Relaxed structures: amorphous SiO2/HfO2 with an oxide layer of 75% B and 25% Mg

Each slab has the added oxide between SiO2 below and HfO2 above. Learned potentials melted, quenched and relaxed it. DFT then relaxed only its middle, for up to 12 steps.

A slab (B6Hf24Mg2O107Si24), relaxed in r2SCAN:
163
Lattice="10.5 0 0 0 10.5 0 0 0 29" pbc="T T F"
O 7.487 4.775 5.459
O 4.785 4.361 5.568
O 6.222 2.207 5.731
O 2.153 3.563 5.928
O 9.976 4.324 5.893
O 9.567 6.902 5.924
Si 6.265 3.812 6.017
O 1.538 8.068 6.144
O 0.274 1.742 6.218
Si 8.825 5.439 6.222
O 9.984 9.557 6.313
O 6.051 10.086 6.291
O 8.296 1.01 6.385
Si 0.625 3.317 6.463
Si 3.409 4.463 6.451
O 2.889 5.972 6.473
O 4.306 8.141 6.548
Si 6.728 1.001 6.715
Si 10.488 8.053 6.662
Si 9.77 0.587 6.806
Si 2.859 7.511 6.913
Si 5.507 8.925 7.294
O 6.395 3.799 7.638
O 8.242 5.737 7.708
O 6.797 7.999 7.732
O 0.604 3.731 8.017
O 3.838 4.085 7.985
O 6.477 1.127 8.343
O 0.049 7.833 8.314
O 9.853 0.628 8.413
Si 7.15 6.618 8.526
O 2.609 7.785 8.497
Si 5.287 4.387 8.647
O 4.895 9.647 8.613
O 5.663 5.964 8.713
Si 1.278 8.277 9.297
Si 5.903 0.088 9.489
Si 0.154 3.93 9.532
O 3.167 2.157 9.585
O 1.075 9.877 9.566
O 9.016 3.872 9.761
O 7.649 6.984 10.022
Si 9.825 10.489 9.973
Mg 1.764 1.11 10.098
O 5.324 3.686 10.134
O 9.203 9.024 10.131
O 0.923 5.131 10.21
O 6.716 9.499 10.347
O 8.572 1.101 10.366
Si 4.404 2.375 10.503
O 0.298 2.538 10.471
O 5.287 1.036 10.633
O 1.428 7.56 10.731
Si 7.844 8.429 10.727
Si 9.074 2.553 10.756
O 3.474 5.697 10.874
Si 1.963 6.06 11.077
O 10.443 0.224 11.583
O 2.127 0.888 12.046
O 3.979 2.728 12.108
O 8.426 2.974 12.174
Mg 4.441 4.76 12.19
O 7.905 8.281 12.348
B 0.825 0.596 12.513
O 9.793 6.894 12.625
O 1.668 5.82 12.692
B 8.777 4.064 12.928
Si 3.303 1.523 13.027
O 10.122 4.286 13.073
B 8.877 7.767 13.141
O 4.253 0.265 13.319
Si 0.212 5.766 13.358
O 7.887 4.938 13.452
O 0.551 0.762 13.835
O 5.27 5.219 13.796
B 5.445 0.354 14.026
O 5.83 1.66 14.234
O 2.508 2.072 14.314
O 6.014 9.697 14.441
Si 6.643 4.94 14.532
O 8.953 8.116 14.481
B 1.359 1.41 14.774
O 0.173 6.091 14.958
B 6.793 2.129 15.128
O 6.855 3.52 15.315
O 0.99 8.502 15.295
Si 10.145 7.582 15.456
O 6.898 6.207 15.604
O 3.753 8.437 15.604
O 7.61 1.262 15.717
Hf 5.739 8.248 15.732
O 1.066 1.374 16.068
Si 2.292 8.47 16.27
O 9.697 7.311 16.979
O 6.204 9.44 17.229
O 2.213 7.126 17.254
O 2.002 9.629 17.392
O 5.737 1.747 17.525
O 5.413 7.098 17.496
O 9.199 1.887 17.616
O 2.142 4.616 17.636
O 9.139 4.778 17.605
O 9.205 9.848 17.561
Hf 0.277 0.623 17.739
Hf 7.41 0.751 17.651
O 5.517 4.575 17.672
Hf 7.25 5.678 17.728
Hf 0.428 5.774 17.91
Hf 3.868 5.776 18.015
O 7.574 7.27 18.876
Hf 5.578 2.963 19.034
Hf 9.186 8.527 19.047
O 0.616 2.056 19.109
Hf 9.102 3.23 19.09
Hf 5.63 8.578 19.066
O 3.757 2.08 19.195
Hf 2.235 3.207 19.193
O 0.433 7.288 19.225
Hf 2.23 8.555 19.181
O 7.437 2.034 19.365
O 3.791 7.225 19.372
O 7.4 4.564 19.479
O 3.964 9.699 19.522
O 0.456 9.843 19.53
O 7.369 9.756 19.536
O 0.352 4.597 19.564
O 3.868 4.603 19.619
O 2.158 3.419 21.219
O 5.66 3.416 21.217
O 9.155 3.418 21.216
O 2.162 8.669 21.223
O 5.656 8.668 21.217
O 9.157 8.667 21.22
O 2.158 0.697 21.415
O 5.656 0.696 21.416
O 9.157 0.694 21.413
O 2.159 5.947 21.413
O 5.658 5.945 21.411
O 9.158 5.946 21.414
Hf 0.407 4.834 21.701
Hf 3.908 4.833 21.7
Hf 7.407 4.833 21.7
Hf 0.407 10.084 21.704
Hf 3.907 10.082 21.705
Hf 7.406 10.083 21.701
Hf 2.158 2.17 22.803
Hf 5.657 2.17 22.804
Hf 9.156 2.171 22.801
Hf 2.16 7.418 22.805
Hf 5.658 7.419 22.802
Hf 9.158 7.419 22.805
O 0.407 1.025 23.228
O 3.906 1.023 23.23
O 7.408 1.024 23.226
O 0.405 3.466 23.175
O 3.909 3.465 23.175
O 7.408 3.467 23.178
O 0.409 6.274 23.228
O 3.909 6.272 23.226
O 7.408 6.274 23.226
O 0.407 8.715 23.179
O 3.911 8.714 23.181
O 7.405 8.716 23.176

A slab (B6Hf24Mg2O107Si24), relaxed in r2SCAN:
163
Lattice="10.5 0 0 0 10.5 0 0 0 29" pbc="T T F"
O 8.751 1.072 5.453
O 0.899 1.515 5.569
O 9.747 3.645 5.66
O 7.981 8.925 5.73
O 6.188 0.344 5.93
O 9.071 6.394 5.937
O 3.649 1.097 5.984
Si 9.928 2.061 6.04
Si 7.746 10.481 6.17
O 7.373 4.471 6.309
Si 8.949 4.845 6.442
Si 2.13 1.106 6.568
Si 8.864 7.868 6.612
O 10.311 8.581 6.691
Si 5.07 1.144 6.783
O 5.533 2.681 6.949
O 1.906 10.106 7.145
Si 6.373 3.944 7.459
O 9.815 1.931 7.669
O 2.064 2.247 7.701
O 8.029 0.079 7.776
O 5.334 5.141 7.8
Si 0.784 9.171 7.828
O 9.45 4.824 7.999
O 8.181 7.773 8.097
O 4.922 0.519 8.283
O 1.421 7.861 8.513
Si 9.256 0.728 8.608
O 7.304 3.575 8.753
O 10.433 10.126 8.84
O 3.167 4.187 8.95
Si 4.35 5.271 9.069
O 3.718 6.763 9.148
Si 2.384 2.801 9.165
Si 8.535 4.471 9.288
Si 7.959 7.424 9.621
Si 4.704 0.921 9.823
Si 2.325 7.371 9.776
O 8.038 5.853 9.91
O 3.32 1.738 9.953
O 8.83 1.041 10.121
O 1.141 3.064 10.135
O 6.541 7.811 10.308
O 5.176 4.919 10.417
O 9.146 8.199 10.386
O 5.903 1.766 10.504
O 9.207 3.694 10.484
O 1.413 6.321 10.604
O 4.662 10.047 10.625
O 2.653 8.519 10.892
Si 0.065 3.397 11.286
Si 9.131 0.934 11.718
Si 3.865 9.202 11.719
Si 6.381 7.587 11.923
Si 5.507 4.775 11.984
Si 9.218 8.442 11.976
Si 6.279 1.893 12.081
O 10.24 2.046 12.135
O 0.379 4.664 12.228
Si 0.931 6.201 12.165
O 9.679 9.979 12.218
O 4.948 8.171 12.349
O 7.703 1.209 12.431
O 6.407 3.483 12.387
O 6.395 6.05 12.432
O 10.227 7.313 12.559
O 7.712 8.259 12.575
O 4.13 4.638 12.789
O 5.135 1.228 12.983
O 3.393 10.094 12.995
O 2.043 6.507 13.247
B 4.32 0.385 13.708
B 3.516 4.599 13.999
O 2.458 3.74 14.133
Mg 1.654 7.531 14.742
O 8.607 4.827 14.927
O 4.414 0.294 15.037
O 4.042 5.248 15.096
O 0.091 3.455 15.175
O 8.067 8.504 15.209
Si 1.666 3.471 15.511
B 9.309 3.766 15.467
Mg 8.687 6.721 15.507
B 8.117 9.679 15.586
O 5.595 2.688 15.877
Hf 6.777 4.207 15.87
O 0.085 7.254 15.868
O 8.303 0.371 15.951
O 2.247 2.14 16.212
O 8.442 2.96 16.216
O 6.647 6.236 16.226
B 3.284 5.639 16.258
O 2.709 6.945 16.269
O 2.039 4.725 16.541
Hf 5.005 1.004 16.796
O 6.065 9.793 17.093
O 10.079 5.103 17.538
O 4.045 5.425 17.495
Hf 0.974 6.531 17.464
O 0.008 0.014 17.596
O 3.305 0.117 17.667
Hf 8.793 1.395 17.684
O 10.452 2.478 17.707
Hf 1.617 1.327 17.918
O 6.771 4.41 17.869
Hf 5.808 6.324 18.034
O 6.773 1.406 18.219
O 9.774 7.479 18.626
O 1.698 8.193 18.626
O 4.577 2.693 18.675
O 7.443 7.475 18.787
O 4.924 8.021 18.814
Hf 6.605 9.543 18.925
B 8.637 6.816 19.02
Hf 10.334 3.963 19.084
Hf 3.335 4.207 19.091
Hf 3.38 9.252 19.13
O 1.803 2.86 19.204
Hf 10.498 9.297 19.151
O 8.568 2.817 19.307
Hf 6.515 3.142 19.322
O 8.583 10.27 19.364
O 1.547 5.386 19.479
O 1.6 0.043 19.676
O 5.14 5.151 19.701
O 8.683 5.618 19.661
O 5.027 10.483 19.707
O 3.317 4.098 21.273
O 6.818 4.099 21.271
O 10.325 4.105 21.276
O 3.319 9.35 21.269
O 6.823 9.348 21.269
O 10.318 9.354 21.271
O 3.32 1.375 21.466
O 6.822 1.375 21.465
O 10.32 1.382 21.462
O 3.32 6.624 21.468
O 6.822 6.625 21.466
O 10.322 6.631 21.465
Hf 1.568 0.264 21.751
Hf 5.07 0.262 21.753
Hf 8.572 0.263 21.755
Hf 1.57 5.512 21.76
Hf 5.07 5.511 21.756
Hf 8.572 5.514 21.755
Hf 3.319 2.847 22.857
Hf 6.821 2.846 22.855
Hf 10.321 2.848 22.857
Hf 3.321 8.098 22.853
Hf 6.822 8.098 22.854
Hf 10.321 8.101 22.855
O 1.571 4.142 23.236
O 5.069 4.14 23.229
O 8.568 4.14 23.227
O 1.569 9.393 23.224
O 5.07 9.391 23.226
O 8.569 9.391 23.23
O 1.568 1.699 23.28
O 5.071 1.699 23.279
O 8.572 1.699 23.282
O 5.071 6.95 23.28
O 8.572 6.949 23.282
O 1.571 6.952 23.283

A slab (B6Hf24Mg2O107Si24), relaxed in r2SCAN:
163
Lattice="10.5 0 0 0 10.5 0 0 0 29" pbc="T T F"
O 8.5 3.417 5.103
O 6.526 1.433 5.621
Si 7.221 2.867 6.022
O 3.839 0.305 6.191
O 5.876 3.805 6.235
Si 9.366 3.855 6.492
Si 5.399 0.698 6.587
O 9.153 5.465 6.644
O 0.466 3.497 6.712
O 6.089 9.77 6.855
O 1.533 9.385 7.042
Si 2.679 0.043 7.338
O 3.312 3.668 7.335
O 8.234 2.994 7.374
O 7.688 7.738 7.433
Si 4.943 3.433 7.546
O 1.906 1.447 7.57
Si 1.785 3.06 7.637
O 5.182 1.82 7.777
Si 8.811 6.591 7.765
O 10.291 7.312 7.957
Si 6.584 8.789 8.022
Si 1.046 8.331 8.22
O 5.242 8.067 8.645
O 5.672 4.279 8.725
O 2.461 7.602 8.664
O 3.459 9.999 8.684
O 8.081 5.749 8.963
O 1.367 3.552 9.133
O 7.314 9.8 9.071
Si 3.756 8.474 9.216
O 0.505 9.265 9.434
Si 6.854 4.941 9.724
Si 0.88 3.842 10.628
O 7.496 3.753 10.641
Si 7.431 9.908 10.67
O 6.279 6.034 10.798
O 3.716 8.32 10.786
O 6.438 0.699 10.919
O 0.627 5.429 10.874
O 10.009 3.065 10.984
Si 0.036 9.41 10.966
O 9.024 10.01 11.056
O 3.899 0.342 11.429
O 6.838 8.58 11.374
O 2.064 3.286 11.568
Si 8.593 3.291 11.743
O 0.119 7.936 11.657
O 1.133 10.404 11.676
Si 5.226 1.156 11.897
Si 6.422 7.136 12.004
O 4.581 2.681 12.089
Si 0.824 6.533 12.053
O 2.405 6.678 12.313
Si 3.525 7.827 12.321
Si 2.599 0.02 12.362
O 8.177 1.91 12.479
Si 3.07 2.826 12.715
O 4.965 7.259 12.716
O 8.746 4.38 12.94
O 2.953 9.138 13.11
O 7.423 6.765 13.215
O 2.618 1.347 13.339
O 5.873 0.866 13.361
O 0.213 5.993 13.443
Si 7.389 1.294 13.761
O 2.826 3.814 13.981
Si 9.752 4.88 14.106
O 8.103 10.393 14.17
O 0.15 3.57 14.523
O 7.41 2.493 14.865
O 3.457 7.349 15.032
B 6.35 3.381 15.076
Si 1.661 3.783 15.124
O 5.103 2.875 15.206
O 6.538 4.721 15.175
Hf 7.373 6.504 15.172
B 8.714 9.938 15.297
O 9.142 5.494 15.477
O 5.801 7.633 15.471
O 8.938 8.535 15.457
B 4.636 7.018 15.647
O 1.79 2.351 15.916
O 1.741 5.06 16.058
O 0.702 7.876 16.062
Hf 3.777 1.857 16.172
O 4.649 0.164 16.28
O 9.151 0.267 16.259
Mg 10.359 1.82 16.394
B 9.982 8.28 16.412
O 4.432 6.012 16.623
Hf 2.351 6.895 16.559
O 7.149 6.084 17.549
O 4.056 3.209 17.695
O 9.89 3.229 17.724
O 3.454 8.37 17.746
O 9.652 8.451 17.727
O 6.763 0.858 17.948
O 6.758 8.827 17.94
O 0.485 0.806 18.02
O 2.938 0.871 18.042
Hf 5.358 4.877 18.021
O 6.988 3.634 18.052
Hf 5.2 10.085 18.077
Mg 8.401 10.139 18.137
Hf 8.702 4.829 18.239
B 1.69 0.844 18.606
O 0.257 5.743 18.715
O 2.583 5.882 18.652
B 1.467 5.152 19.026
Hf 6.88 2.152 19.442
O 5.193 6.354 19.395
Hf 6.891 7.532 19.396
Hf 10.231 2.261 19.496
Hf 3.557 2.369 19.526
Hf 3.46 7.594 19.525
Hf 10.168 7.676 19.54
O 8.665 1.121 19.592
O 8.555 6.359 19.643
O 5.033 1.092 19.669
O 1.579 3.972 19.749
O 1.674 1.331 19.914
O 5.102 3.72 19.944
O 1.557 8.444 19.895
O 5.044 8.889 19.937
O 8.688 3.701 19.972
O 8.589 8.903 19.985
O 3.345 2.531 21.619
O 6.842 2.535 21.622
O 10.348 2.538 21.617
O 3.347 7.782 21.61
O 6.846 7.786 21.614
O 10.346 7.788 21.618
O 3.346 5.057 21.806
O 6.848 5.061 21.809
O 10.345 5.065 21.816
O 3.348 10.309 21.812
O 6.848 10.314 21.807
O 10.348 10.314 21.805
Hf 1.593 3.946 22.101
Hf 5.096 3.942 22.1
Hf 8.597 3.948 22.103
Hf 1.597 9.197 22.096
Hf 5.098 9.196 22.096
Hf 8.598 9.197 22.097
Hf 3.347 1.28 23.203
Hf 6.848 1.279 23.203
Hf 10.348 1.281 23.199
Hf 3.348 6.53 23.194
Hf 6.848 6.533 23.198
Hf 10.347 6.535 23.203
O 1.595 0.131 23.625
O 5.1 0.133 23.624
O 8.598 0.132 23.625
O 1.593 2.573 23.575
O 5.092 2.575 23.579
O 8.599 2.573 23.573
O 1.599 5.384 23.627
O 5.097 5.383 23.62
O 8.595 5.385 23.631
O 1.599 7.825 23.569
O 5.096 7.825 23.568
O 8.596 7.827 23.571

A slab (B6Hf24Mg2O107Si24), relaxed in r2SCAN:
163
Lattice="10.5 0 0 0 10.5 0 0 0 28" pbc="T T F"
O 1.021 2.878 5.091
O 8.848 3.365 5.071
O 9.662 0.844 5.221
O 8.934 8.699 5.218
O 3.728 3.622 5.256
O 1.872 5.429 5.278
O 8.555 5.945 5.3
O 5.6 1.878 5.559
Si 10.038 2.383 5.611
O 6.349 4.383 5.552
Si 2.183 3.877 5.686
Si 7.954 4.515 5.817
O 3.03 7.819 5.905
Si 5.149 3.364 6.004
Si 9.135 7.288 6.02
Si 8.817 10.15 5.953
O 4.617 9.996 6.073
O 7.244 10.468 6.07
Si 1.817 6.752 6.233
O 0.26 7.228 6.197
Si 5.798 0.552 6.449
Si 4.233 8.568 6.74
O 5.679 7.827 6.935
O 10.024 2.492 7.239
O 2.139 3.711 7.307
O 8.171 4.303 7.432
O 8.223 7.359 7.378
O 9.385 9.998 7.454
O 4.959 3.397 7.632
O 2.187 6.271 7.744
O 5.723 0.973 8.031
Si 6.803 7.678 8.104
Si 9.48 3.697 8.18
O 0.044 4.913 8.283
Si 1.66 4.864 8.339
O 3.749 8.803 8.254
O 1.15 9.013 8.252
Si 10.202 9.527 8.735
Si 5.274 2.313 8.79
O 6.243 6.444 8.983
O 6.939 8.963 9.064
Si 2.49 8.919 9.177
O 3.863 2.117 9.541
O 8.896 3.346 9.641
O 9.378 8.487 9.68
O 0.002 0.26 9.798
O 6.399 2.637 9.889
O 2.039 4.517 9.918
O 2.44 7.626 10.1
O 2.859 10.203 10.068
Si 7.91 8.788 10.39
Si 3.222 1.155 10.629
Si 7.557 3.521 10.572
Si 6.218 6.353 10.595
O 6.838 4.916 10.92
O 1.774 1.697 11.104
O 4.689 6.514 11.162
O 7.264 7.462 11.16
Si 0.551 0.611 11.274
Si 3.201 7.121 11.425
O 7.883 9.94 11.438
Si 1.667 4.583 11.529
O 0.127 4.082 11.78
O 4.277 1.071 11.872
O 8.131 3.14 12.034
O 2.094 6.082 11.985
O 10.003 1.41 12.209
O 1.085 9.844 12.152
O 3.318 8.393 12.412
Si 9.661 2.984 12.505
O 2.484 3.766 12.734
B 4.11 0.948 13.209
Si 2.27 9.368 13.155
Mg 7.195 9.491 13.161
O 3.13 0.165 13.741
O 7.211 0.962 13.687
B 1.984 3.998 13.999
O 4.923 1.682 14.08
O 9.712 2.927 14.134
B 6.351 1.84 14.213
O 5.987 8.412 14.153
O 1.066 4.971 14.366
O 8.846 9.338 14.363
O 1.788 8.681 14.511
Hf 9.096 0.864 14.797
O 6.707 2.873 15.033
O 2.191 3.08 15.02
O 3.357 6.291 14.967
O 0.486 0.446 15.123
O 10.086 7.373 15.131
B 5.412 7.928 15.217
B 9.089 8.267 15.19
B 4.409 5.756 15.585
O 5.64 6.458 15.608
Hf 1.496 6.849 15.598
Mg 4.03 2.615 15.68
Hf 0.309 3.611 15.865
O 4.708 8.602 16.178
Hf 1.933 10.081 16.207
O 7.558 0.571 16.305
O 4.278 4.558 16.283
O 8.167 8.1 16.263
O 9.373 2.061 16.449
O 3.32 0.982 16.576
O 8.8 4.579 16.595
Hf 7.409 2.918 16.927
O 0.744 5.429 16.952
O 2.259 8.124 16.984
Hf 7.44 6.321 17.136
O 5.515 2.405 17.481
Hf 7.267 9.561 17.518
O 0.816 0.053 17.767
O 0.568 3.055 17.828
O 6.503 4.686 17.815
O 6.301 7.644 18.045
Hf 4.23 8.261 18.145
Hf 4.568 4.516 18.334
O 5.595 10.112 18.319
Hf 4.231 1.098 18.368
Hf 10.025 1.282 18.366
Hf 9.953 4.728 18.404
O 3.729 6.332 18.678
O 8.686 6.29 18.709
O 8.607 3.002 18.789
O 8.608 10.245 18.757
O 3.401 2.98 18.872
O 3.21 9.878 18.863
O 4.624 1.215 20.485
O 9.871 1.212 20.466
O 4.622 4.713 20.485
O 9.872 4.707 20.47
O 4.625 8.209 20.484
O 9.872 8.212 20.468
O 2.096 1.211 20.673
O 7.343 1.208 20.669
O 2.098 4.707 20.675
O 7.343 4.709 20.663
O 2.099 8.212 20.674
O 7.344 8.208 20.66
Hf 8.461 2.959 20.948
Hf 8.462 6.458 20.948
Hf 8.46 9.958 20.947
Hf 3.214 2.959 20.971
Hf 3.215 6.46 20.968
Hf 3.212 9.961 20.967
Hf 0.62 1.208 22.056
Hf 5.879 1.207 22.067
Hf 0.624 4.706 22.058
Hf 5.879 4.708 22.064
Hf 0.623 8.209 22.055
Hf 5.881 8.206 22.063
O 4.585 2.963 22.444
O 9.829 2.958 22.423
O 4.583 6.46 22.444
O 9.83 6.46 22.422
O 4.583 9.961 22.439
O 9.828 9.964 22.421
O 1.771 2.956 22.492
O 7.027 2.959 22.481
O 1.77 6.459 22.485
O 7.028 6.458 22.479
O 1.769 9.959 22.488
O 7.027 9.953 22.481

A slab (B6Hf24Mg2O107Si24), relaxed in r2SCAN:
163
Lattice="10.5 0 0 0 10.5 0 0 0 29" pbc="T T F"
O 0.058 4.29 5.407
O 0.013 8.662 5.399
O 9.067 2.102 5.516
O 8.322 10.027 5.478
O 1.52 6.485 5.65
O 8.272 7.332 5.673
O 2.578 8.879 5.739
O 6.614 1.457 5.797
O 2.605 4.09 5.772
O 8.034 4.657 5.87
Si 9.034 8.709 6.049
Si 9.26 3.594 6.076
Si 1.323 4.971 6.147
Si 1.286 8.006 6.128
Si 8.101 0.973 6.152
O 4.821 10.1 6.163
O 4.25 2.17 6.256
O 4.728 7.453 6.294
O 4.949 4.838 6.595
Si 3.943 8.838 6.589
Si 5.319 1.043 6.653
Si 3.852 3.66 6.685
Si 8.076 6.075 6.677
Si 5.199 6.271 7.299
O 6.773 6.34 7.561
O 9.481 3.463 7.694
O 1.049 8.034 7.74
O 9.126 8.83 7.673
O 8.233 0.871 7.775
O 1.112 4.947 7.775
O 9.29 6.03 7.758
O 5.707 0.946 8.243
O 3.523 3.583 8.245
O 3.565 8.89 8.168
Si 10.117 4.784 8.398
O 4.507 6.543 8.747
Si 10.39 8.672 8.676
Si 7.152 0.854 8.994
O 1.491 1.993 9.022
O 0.142 10.211 9.088
Si 3 2.558 9.41
Si 3.759 7.891 9.403
O 3.844 1.202 9.79
O 6.946 9.968 9.834
Si 0.806 0.855 9.986
O 10.086 4.622 9.997
O 10.14 7.798 9.991
O 7.674 1.936 10.07
O 2.476 7.239 10.149
O 4.171 9.056 10.517
O 3.05 3.392 10.789
Si 3.508 0.027 10.871
O 1.881 0.062 10.915
O 10.214 1.653 10.884
Si 8.667 1.572 11.308
O 7.9 8.092 11.366
Si 7.259 9.555 11.373
Si 10.399 5.002 11.542
Si 2.63 6.442 11.54
Si 9.459 7.747 11.453
O 5.685 3.598 11.649
O 4.03 5.668 11.573
O 1.438 5.377 11.704
Si 4.144 4.051 11.796
O 8.398 0.092 11.854
O 9.48 6.242 11.974
O 3.989 0.455 12.363
O 8.181 2.516 12.537
O 10.29 8.685 12.471
O 6.098 9.561 12.462
O 10.018 3.936 12.688
O 2.516 7.436 12.826
B 8.742 3.657 13.114
Si 5.16 0 13.383
O 3.934 3.694 13.361
Hf 6.111 3.251 13.598
B 0.167 8.781 13.769
O 7.905 4.281 13.948
B 1.903 6.94 13.931
O 5.985 1.296 14.001
O 0.715 7.588 14.375
O 0.04 9.842 14.55
O 2.181 5.874 14.686
O 4.787 9.822 14.786
Mg 3.161 4.056 15.163
O 5.449 3.762 15.377
O 7.787 10.104 15.451
O 2.37 2.242 15.911
Hf 0.497 6.123 16.043
O 6.925 6.913 16.017
Hf 6.048 0.117 16.138
O 0.691 4.212 16.084
Hf 9.557 10.112 16.273
B 7.688 5.859 16.504
O 9.037 5.87 16.635
O 4.465 1.462 16.931
B 3.081 1.634 16.877
O 10.033 1.362 17.111
O 3.653 4.349 17.114
B 6.7 7.706 17.109
O 10.252 8.367 17.12
O 5.814 8.769 17.131
O 6.919 1.867 17.183
Hf 5.59 3.489 17.3
O 7.076 4.915 17.31
Hf 0.885 2.838 17.462
O 1.708 6.348 17.493
O 2.893 8.924 17.732
O 8.305 10.209 18.04
O 2.407 1.417 18.081
O 9.522 3.501 18.316
O 7.424 7.435 18.256
Hf 8.352 1.787 18.593
Hf 1.364 8.094 18.581
O 4.594 6.611 18.671
Hf 4.463 8.565 18.787
Hf 3.197 5.186 18.859
Hf 8.521 5.159 18.938
Mg 4.094 1.407 19.112
Hf 8.891 8.612 19.064
O 4.646 3.292 19.193
O 1.567 3.744 19.258
O 0.2 9.654 19.306
O 5.274 10.378 19.263
O 9.898 6.839 19.356
O 7.229 3.491 19.49
O 2.024 6.657 19.897
O 7.586 0.948 20.33
O 10.091 1.527 20.438
O 2.646 9.231 20.432
O 9.776 4.704 20.668
O 7.571 5.815 20.705
O 4.154 5.029 20.822
O 7.743 8.646 20.761
O 5.059 8.403 20.903
Hf 0.662 3.198 21.067
Hf 5.646 3.511 21.088
Hf 0.948 10.353 21.103
O 4.951 1.589 21.243
Hf 6.088 10.249 21.17
Hf 0.554 6.46 21.325
O 0.096 8.429 21.439
O 1.975 1.749 21.594
Hf 6.226 6.933 21.85
Hf 8.646 1.434 22.013
O 7.279 2.929 22.135
O 1.59 4.655 22.073
Hf 8.434 4.742 22.23
Hf 3.434 8.569 22.306
O 6.156 5.005 22.537
O 2.137 6.983 22.532
Hf 8.819 8.713 22.472
Hf 3.444 5.242 22.637
O 9.966 10.485 22.623
Hf 3.561 1.339 22.676
O 9.742 3.122 22.656
O 9.517 6.402 22.716
O 7.468 10.391 22.678
O 2.239 10.131 22.836
O 4.752 10.15 22.796
O 4.522 6.955 23.069
O 3.891 3.29 23.151
O 7.285 7.691 23.243

A slab (B6Hf24Mg2O107Si24), relaxed in r2SCAN:
163
Lattice="10.5 0 0 0 10.5 0 0 0 28" pbc="T T F"
O 4.976 3.59 5.047
O 7.311 4.863 5.098
O 5.118 6.359 5.107
O 5.819 0.955 5.248
O 6.064 8.851 5.159
O 8.28 0.032 5.38
O 0.345 1.408 5.426
O 8.697 2.614 5.353
O 3.318 1.573 5.525
Si 5.746 4.946 5.563
Si 4.845 2.131 5.799
Si 5.002 7.804 5.837
O 3.46 8.271 5.762
Si 6.719 10.214 5.784
Si 9.296 1.217 5.929
Si 8.514 4.124 5.911
O 9.864 5.05 5.856
Si 1.825 1.175 6.103
O 1.703 10.051 6.109
O 1.164 7.209 6.314
Si 2.095 8.552 6.589
Si 0.31 5.913 6.888
O 5.679 4.941 7.196
O 5.481 2.404 7.309
O 1.847 2.175 7.391
O 7.958 3.794 7.407
O 5.318 7.782 7.437
O 6.62 9.999 7.421
O 9.252 0.925 7.559
O 1.253 4.799 7.62
Si 6.4 3.652 7.88
O 9.771 6.56 7.913
O 2.117 8.838 8.187
Si 1.799 3.466 8.37
Si 5.643 9.071 8.37
O 8.858 8.914 8.588
O 4.357 10.012 8.688
O 3.367 3.566 8.848
Si 8.818 0.071 8.877
Si 9.616 7.577 9.17
Si 2.885 9.725 9.285
O 5.995 3.917 9.426
O 7.44 0.648 9.615
O 0.903 2.873 9.648
O 2.155 0.597 9.672
O 6.21 8.519 9.794
O 10.032 0.45 9.865
Si 4.518 3.433 10.01
O 0.455 7.889 10.034
O 8.687 6.701 10.145
Si 0.825 1.337 10.269
O 5.085 1.959 10.521
O 2.94 8.735 10.54
Si 6.602 1.349 10.84
O 4.756 6.626 10.909
O 3.708 4.297 11.158
Si 5.835 7.788 11.201
Si 1.606 8.047 11.182
O 7.649 2.438 11.465
O 2.16 6.556 11.604
Si 3.603 5.823 11.685
Si 8.521 6.461 11.716
O 0.788 1.211 11.881
O 6.315 0.295 12.031
O 7.093 7.166 12.02
O 8.585 4.871 12.051
O 6.014 4.357 12.26
O 5.136 8.775 12.273
O 1.192 9.093 12.318
Si 7.494 3.752 12.376
O 9.76 7.087 12.553
B 5.286 10.082 12.589
Si 0.658 10.488 12.998
O 3.936 5.695 13.318
O 9.595 10.019 13.358
O 4.428 0.077 13.51
O 4.102 2.445 13.707
B 9.814 7.266 13.916
O 7.363 3.413 14.015
Hf 5.275 3.935 14.052
B 4.076 1.174 14.22
O 1.425 0.462 14.282
B 8.7 10.319 14.337
B 3.877 6.279 14.605
O 8.629 7.167 14.604
O 0.476 7.388 14.579
O 8.641 1.085 14.838
O 7.795 9.402 14.864
O 3.234 7.329 15.067
B 7.691 8.039 15.066
O 4.651 5.405 15.4
O 3.84 1.007 15.574
O 6.67 7.51 15.795
Hf 7.879 2.518 15.852
O 5.651 3.075 15.986
Mg 1.907 0.678 16.075
Hf 1.535 7.379 16.205
O 2.13 5.252 16.356
O 9.435 3.469 16.476
O 1.079 9.365 16.751
Hf 3.838 4.348 17.035
O 1.666 2.502 17.139
O 7.075 1.193 17.192
Hf 5.071 1.265 17.175
O 10.461 6.31 17.153
Hf 0.545 4.267 17.318
O 5.456 9.575 17.332
Hf 6.286 6.913 17.632
O 7.55 5.497 17.994
O 3.16 0.496 18.105
O 4.641 5.711 18.1
O 9.056 10.368 18.062
O 4.295 2.773 18.21
O 2.704 7.864 18.24
O 7.819 8.019 18.442
Hf 0.259 9.7 18.51
Hf 7.19 9.981 18.506
Hf 9.202 6.332 18.744
Hf 3.999 9.286 18.746
O 2.368 4.327 18.768
Hf 2.431 2.27 19.013
O 10.281 4.582 19.155
Mg 2.976 6.163 19.22
O 5.594 0.6 19.284
O 0.856 0.933 19.332
O 0.016 7.884 19.31
O 5.397 7.938 19.314
O 4.026 2.633 20.89
O 9.276 2.629 20.889
O 4.028 6.126 20.884
O 9.275 6.131 20.884
O 4.025 9.642 20.882
O 9.274 9.641 20.881
O 1.301 2.631 21.088
O 6.551 2.628 21.078
O 1.298 6.128 21.082
O 6.549 6.124 21.085
O 1.298 9.633 21.078
O 6.548 9.627 21.082
Hf 0.182 0.881 21.373
Hf 5.432 0.878 21.37
Hf 0.184 4.378 21.376
Hf 5.433 4.375 21.375
Hf 0.186 7.881 21.369
Hf 5.438 7.876 21.372
Hf 2.769 2.63 22.476
Hf 8.016 2.626 22.471
Hf 2.77 6.128 22.467
Hf 8.021 6.125 22.47
Hf 2.769 9.633 22.466
Hf 8.021 9.63 22.467
O 4.059 0.881 22.844
O 9.308 0.878 22.846
O 4.061 4.38 22.848
O 9.308 4.38 22.844
O 4.062 7.882 22.837
O 9.313 7.882 22.838
O 1.617 0.878 22.899
O 6.865 0.878 22.896
O 1.62 4.382 22.902
O 6.868 4.374 22.9
O 1.623 7.881 22.89
O 6.874 7.876 22.896
